Relaxed structures: C2/c PrNbO4(110) on Fd-3m Ge(111)

2 cells of PrNbO4(110) on 5 of Ge(111), with [1-10] along [1-21]; the film is strained by +4.6% and +1.1% in the plane and −2.1% along its normal. The learned potential PET-MAD placed the film on the substrate, for up to three pairs of terminations. DFT then relaxed up to 6 Å on each side of the interface, with the rest of the substrate held and the rest of the film rigid, and the same atoms of each slab alone.

The interface (70 Ge, 5 H, 16 Nb, 64 O and 16 Pr atoms), relaxed in r2SCAN+rVV10:
171
Lattice="0 6.9296 0 -10.002 -3.4648 0 0 0 56" pbc="T T F"
H -7.991 -2.309 6.771
H -9.992 1.156 6.771
H -5.991 1.156 6.771
H -1.99 1.156 6.771
H -3.99 4.621 6.771
Ge -7.993 -2.308 8.313
Ge -9.993 1.157 8.313
Ge -5.992 1.157 8.313
Ge -1.992 1.157 8.313
Ge -3.992 4.622 8.313
Ge -9.994 -1.153 9.092
Ge -5.993 -1.153 9.092
Ge -7.994 2.312 9.092
Ge -3.993 2.312 9.092
Ge -1.992 5.776 9.092
Ge -9.995 -1.154 11.537
Ge -5.994 -1.154 11.537
Ge -7.994 2.31 11.537
Ge -3.993 2.311 11.537
Ge -1.993 5.775 11.537
Ge -7.995 0 12.359
Ge -3.994 0 12.359
Ge -9.995 3.465 12.359
Ge -5.994 3.465 12.359
Ge -1.993 3.465 12.359
Ge -8.002 0 14.808
Ge -4.001 0 14.808
Ge 0 0 14.808
Ge -6.001 3.465 14.808
Ge -2 3.465 14.808
Ge -8.002 -2.31 15.625
Ge -6.001 1.155 15.625
Ge -2 1.155 15.625
Ge -4.001 4.62 15.625
Ge 0 4.62 15.625
Ge -8.002 -2.31 18.075
Ge -6.001 1.155 18.075
Ge -2 1.155 18.075
Ge -4.001 4.62 18.075
Ge 0 4.62 18.075
Ge -6.001 -1.155 18.891
Ge -8.002 2.31 18.891
Ge -4.001 2.31 18.891
Ge 0 2.31 18.891
Ge -2 5.775 18.891
Ge -6.001 -1.155 21.341
Ge -8.002 2.31 21.341
Ge -4.001 2.31 21.341
Ge 0 2.31 21.341
Ge -2 5.775 21.341
Ge -8.002 0 22.158
Ge -4.001 0 22.158
Ge 0 0 22.158
Ge -6.001 3.465 22.158
Ge -2 3.465 22.158
Ge -8.025 -0.026 24.633
Ge -3.968 0.026 24.602
Ge -0.027 -0.006 24.634
Ge -6.019 3.491 24.604
Ge -1.972 3.452 24.626
Ge -6.002 1.159 25.299
Ge -3.986 4.631 25.336
Ge -8.035 -2.342 25.488
Ge -9.991 1.164 25.511
Ge -1.997 1.174 25.516
Ge -5.813 1.134 27.708
Ge -3.954 4.571 27.766
Ge -7.955 -2.336 27.986
Ge -2.094 1.147 28.003
Ge -0.071 4.673 28.019
Ge -5.938 -1.111 28.521
Ge -7.804 2.145 28.643
Ge -0.021 2.314 28.742
Ge -4.062 2.374 28.893
Ge -2.14 5.786 28.929
O -7.547 1.948 30.519
O -9.974 -1.294 30.6
Pr -9.849 3.134 30.942
O -2.635 3.519 31.102
Pr -4.665 4.971 31.093
O -4.739 0.435 31.608
O -6.983 -1.126 31.768
O -1.713 0.816 31.912
Nb -6.22 1.443 31.927
Nb -1.211 3 31.991
O -0.294 4.674 32.236
O -5.464 3.1 32.348
O -8.536 3.535 32.841
O -3.369 5.39 33.016
Nb -7.674 -1.777 33.32
Nb -2.699 0.144 33.382
O -6.939 1.024 33.598
O -1.898 2.692 33.748
O -9.081 -0.745 34.032
O -4.017 1.086 34.317
O -6.174 -1.862 34.427
Pr -9.199 1.754 34.423
O -1.233 -0.161 34.482
Pr -4.135 3.535 34.491
Pr -5.709 0.164 35.721
Pr -0.688 1.881 35.724
O -8.492 3.79 35.712
O -3.552 5.514 35.808
O -5.67 2.652 36.156
O -0.669 4.384 36.156
O -7.906 1.102 36.5
O -2.905 2.835 36.5
Nb -7.131 3.589 36.967
Nb -2.13 5.321 36.967
O -6.526 -1.614 37.258
O -1.525 0.118 37.258
O -9.466 -1.146 37.769
O -4.465 0.587 37.769
Nb -8.853 0.578 38.063
Nb -3.852 2.31 38.063
O -8.079 3.069 38.531
O -3.079 4.802 38.531
O -5.311 3.249 38.873
O -0.31 4.981 38.873
Pr -5.326 -1.185 39.312
O -7.471 0.345 39.263
Pr -0.325 0.548 39.312
O -2.47 2.077 39.263
Pr -6.886 2.339 40.546
Pr -1.885 4.072 40.546
O -9.735 -0.92 40.592
O -4.734 0.812 40.592
O -6.898 -2.095 40.987
O -1.897 -0.363 40.987
O -9.134 3.285 41.331
O -4.133 5.017 41.331
Nb -8.359 -1.158 41.798
Nb -3.358 0.574 41.798
O -7.754 0.568 42.089
O -2.753 2.301 42.089
O -5.693 2.769 42.6
O -0.692 4.502 42.6
Nb -5.08 4.493 42.894
Nb -0.079 6.225 42.894
O -9.307 -1.678 43.362
O -4.306 0.055 43.362
O -6.539 -1.498 43.704
O -1.538 0.234 43.704
Pr -6.554 0.998 44.144
O -8.699 2.527 44.094
Pr -1.553 2.73 44.144
O -3.698 4.26 44.094
Pr -8.065 -2.362 45.417
Pr -3.064 -0.63 45.417
O -6.003 2.986 45.47
O -1.002 4.718 45.47
O -8.134 0.066 45.753
O -3.133 1.798 45.753
O -5.271 0.268 46.352
O -0.27 2 46.352
Nb -9.543 1.031 46.587
Nb -4.542 2.763 46.587
O -8.677 2.684 46.891
O -3.676 4.417 46.891
O -6.92 -2.003 47.605
O -1.919 -0.271 47.605
Nb -5.994 -0.4 47.986
Nb -0.993 1.333 47.986
O -5.243 2.488 48.255
O -0.242 4.22 48.255
O -7.253 0.702 48.767
O -2.252 2.435 48.767
Pr -7.546 3.001 48.828
Pr -2.545 4.733 48.828
O -9.668 -2.673 49.122
O -4.667 -0.941 49.122

The strained slab of C2/c PrNbO4(110) alone (16 Nb, 64 O and 16 Pr atoms), relaxed in r2SCAN+rVV10:
96
Lattice="0 6.9296 0 -10.002 -3.4648 0 0 0 32" pbc="T T F"
O -7.574 2.047 6.844
O -2.573 3.779 6.844
O -9.995 -1.301 7.218
O -4.993 0.432 7.219
Pr -9.659 3.318 7.199
Pr -4.658 5.051 7.199
O -7.007 -1.35 7.7
O -2.006 0.382 7.7
Nb -6.256 1.52 8.003
Nb -1.255 3.253 8.003
O -5.347 3.131 8.39
O -0.345 4.863 8.39
O -8.505 3.63 9.106
O -3.504 5.363 9.106
Nb -7.696 -1.602 9.376
Nb -2.695 0.13 9.376
O -7.014 0.826 9.621
O -2.014 2.558 9.62
O -9.158 -0.673 10.176
O -4.157 1.059 10.176
O -6.225 -1.844 10.481
O -1.224 -0.112 10.481
Pr -9.182 1.773 10.553
Pr -4.181 3.505 10.553
Pr -5.701 0.155 11.775
Pr -0.7 1.887 11.776
O -8.559 3.791 11.863
O -3.558 5.523 11.864
O -5.691 2.646 12.228
O -0.69 4.378 12.228
O -7.927 1.096 12.572
O -2.926 2.829 12.572
Nb -7.152 3.583 13.04
Nb -2.151 5.315 13.04
O -6.547 -1.621 13.331
O -1.546 0.112 13.331
O -9.487 -1.152 13.842
O -4.486 0.58 13.842
Nb -8.874 0.571 14.135
Nb -3.873 2.304 14.135
O -8.101 3.063 14.603
O -3.099 4.795 14.603
O -5.332 3.243 14.945
O -0.331 4.975 14.945
O -7.492 0.338 15.335
O -2.491 2.071 15.335
Pr -5.347 -1.191 15.385
Pr -0.346 0.541 15.385
Pr -6.907 2.333 16.619
Pr -1.906 4.065 16.619
O -9.756 -0.927 16.665
O -4.755 0.806 16.665
O -6.919 -2.101 17.06
O -1.918 -0.369 17.06
O -9.155 3.279 17.403
O -4.154 5.011 17.403
Nb -8.38 -1.164 17.871
Nb -3.379 0.568 17.871
O -7.775 0.562 18.162
O -2.774 2.295 18.162
O -5.714 2.763 18.673
O -0.713 4.495 18.673
Nb -5.101 4.486 18.966
Nb -0.1 6.219 18.966
O -9.329 -1.684 19.434
O -4.327 0.049 19.434
O -6.56 -1.504 19.776
O -1.559 0.228 19.776
Pr -6.575 0.992 20.216
O -8.72 2.521 20.166
Pr -1.574 2.724 20.216
O -3.719 4.253 20.166
Pr -8.086 -2.369 21.489
Pr -3.085 -0.636 21.489
O -6.024 2.979 21.543
O -1.022 4.712 21.543
O -8.155 0.06 21.825
O -3.154 1.792 21.825
O -5.292 0.262 22.424
O -0.291 1.994 22.424
Nb -9.564 1.024 22.66
Nb -4.563 2.757 22.66
O -8.698 2.678 22.963
O -3.697 4.41 22.963
O -6.941 -2.01 23.677
O -1.94 -0.277 23.677
Nb -6.015 -0.406 24.058
Nb -1.014 1.326 24.058
O -5.264 2.482 24.328
O -0.263 4.214 24.328
O -7.274 0.696 24.839
O -2.273 2.429 24.839
Pr -7.567 2.994 24.901
Pr -2.566 4.727 24.901
O -9.689 -2.68 25.195
O -4.688 -0.947 25.195
